Relaxed crystal structures

BaAg5 (P6/mmm), relaxed in r2SCAN:
{"group": "P6/mmm", "cell": {"a": 5.869, "c": 4.569}, "sites": [["Ba", "1a", 0, 0, 0], ["Ag", "2c", "1/3", "2/3", 0], ["Ag", "3g", 0.5, 0, 0.5]]}

BaZn5 (P6/mmm), relaxed in r2SCAN:
{"group": "P6/mmm", "cell": {"a": 5.668, "c": 4.239}, "sites": [["Ba", "1a", 0, 0, 0], ["Zn", "2c", "1/3", "2/3", 0], ["Zn", "3g", 0.5, 0, 0.5]]}

BaMg3Zn2 (P6/mmm), relaxed in r2SCAN:
{"group": "P6/mmm", "cell": {"a": 6.207, "c": 4.53}, "sites": [["Ba", "1a", 0, 0, 0], ["Zn", "2c", "1/3", "2/3", 0], ["Mg", "3g", 0.5, 0, 0.5]]}

BaCd5 (P6/mmm), relaxed in PBEsol:
{"group": "P6/mmm", "cell": {"a": 6.067, "c": 4.767}, "sites": [["Ba", "1a", 0, 0, 0], ["Cd", "2c", "1/3", "2/3", 0], ["Cd", "3g", 0.5, 0, 0.5]]}

BaMg3Al2 (P6/mmm), relaxed in PBEsol:
{"group": "P6/mmm", "cell": {"a": 6.199, "c": 4.618}, "sites": [["Ba", "1a", 0, 0, 0], ["Al", "2c", "1/3", "2/3", 0], ["Mg", "3g", 0.5, 0, 0.5]]}

BaMg3In2 (P6/mmm), relaxed in r2SCAN:
{"group": "P6/mmm", "cell": {"a": 6.464, "c": 4.762}, "sites": [["Ba", "1a", 0, 0, 0], ["In", "2c", "1/3", "2/3", 0], ["Mg", "3g", 0.5, 0, 0.5]]}

BaMg3In2 (P6/mmm), relaxed in PBEsol:
{"group": "P6/mmm", "cell": {"a": 6.37, "c": 4.756}, "sites": [["Ba", "1a", 0, 0, 0], ["In", "2c", "1/3", "2/3", 0], ["Mg", "3g", 0.5, 0, 0.5]]}

BaMg3Cd2 (P6/mmm), relaxed in r2SCAN:
{"group": "P6/mmm", "cell": {"a": 6.266, "c": 4.876}, "sites": [["Ba", "1a", 0, 0, 0], ["Cd", "2c", "1/3", "2/3", 0], ["Mg", "3g", 0.5, 0, 0.5]]}

BaTl5 (P6/mmm), relaxed in PBEsol:
{"group": "P6/mmm", "cell": {"a": 6.507, "c": 5.289}, "sites": [["Ba", "1a", 0, 0, 0], ["Tl", "2c", "1/3", "2/3", 0], ["Tl", "3g", 0.5, 0, 0.5]]}

BaMg2Al3 (P6/mmm), relaxed in PBEsol:
{"group": "P6/mmm", "cell": {"a": 5.892, "c": 4.651}, "sites": [["Ba", "1a", 0, 0, 0], ["Mg", "2c", "1/3", "2/3", 0], ["Al", "3g", 0.5, 0, 0.5]]}

BaMg5 (P6/mmm), relaxed in r2SCAN:
{"group": "P6/mmm", "cell": {"a": 6.319, "c": 5.067}, "sites": [["Ba", "1a", 0, 0, 0], ["Mg", "2c", "1/3", "2/3", 0], ["Mg", "3g", 0.5, 0, 0.5]]}
